Relaxed surfaces of PbLi2Cd (F-43m)

Miller indices refer to the conventional cell with roughly a = 6.8 Å. A slab's termination, or an adsorbate's site, needn't be the most stable one. Unless it was free, the lattice is the bulk crystal's, which may come from another functional.

A (111) slab (2 Cd, 4 Li and 2 Pb atoms), relaxed in RPBE with the first 4 atoms held:
8
Lattice="5.024 0 0 -2.512 4.3509 0 0 0 21.5986" pbc="T T F"
Pb 0 0 9.261
Li 0 2.901 10.287
Li 2.512 1.45 11.312
Cd 0 0 12.338
Li 0 2.901 7.497
Cd 2.512 1.45 8.207
Pb 0 2.901 13.373
Li 2.512 1.45 14.133

A (111) slab (2 Cd, 4 Li and 2 Pb atoms), relaxed in RPBE with the first 4 atoms held:
8
Lattice="5.024 0 0 -2.512 4.3509 0 0 0 21.5986" pbc="T T F"
Li 2.512 1.45 6.215
Pb 0 2.901 6.975
Cd 0 0 8.011
Li 2.512 1.45 9.037
Li 0 2.901 9.939
Pb 0 0 11.354
Cd 2.512 1.45 12.19
Li 0 2.901 12.837

A (111) slab with O added as an adsorbate (2 Cd, 4 Li, 1 O and 2 Pb atoms), relaxed in RPBE with the first 4 atoms held:
9
Lattice="5.024 0 0 -2.512 4.3509 0 0 0 21.5986" pbc="T T F"
Li 0 2.901 6.247
Cd 2.512 1.45 6.957
Pb 0 0 8.011
Li 0 2.901 9.037
Li 2.452 1.416 10.523
Cd 4.942 0.011 11.117
O 2.536 2.361 12.105
Pb -0.059 2.686 12.395
Li 2.378 1.084 13.295

A (111) slab (2 Cd, 4 Li and 2 Pb atoms), relaxed in RPBE with the first 4 atoms held:
8
Lattice="5.024 0 0 -2.512 4.3509 0 0 0 21.5986" pbc="T T F"
Li 0 2.901 6.247
Cd 2.512 1.45 6.957
Pb 0 0 8.011
Li 0 2.901 9.037
Li 2.501 1.43 10.121
Cd 2.483 4.305 11.26
Pb -0.031 2.854 12.207
Li 2.478 1.399 12.917

A (111) slab (2 Cd, 4 Li and 2 Pb atoms), relaxed in RPBE with the first 4 atoms held:
8
Lattice="5.024 0 0 -2.512 4.3509 0 0 0 21.5986" pbc="T T F"
Li 2.512 1.45 6.215
Pb 0 2.901 6.975
Cd 0 0 8.011
Li 2.512 1.45 9.037
Li -0.022 2.913 9.949
Pb 4.819 0.118 11.417
Cd 2.296 1.575 12.187
Li -0.228 3.032 12.806
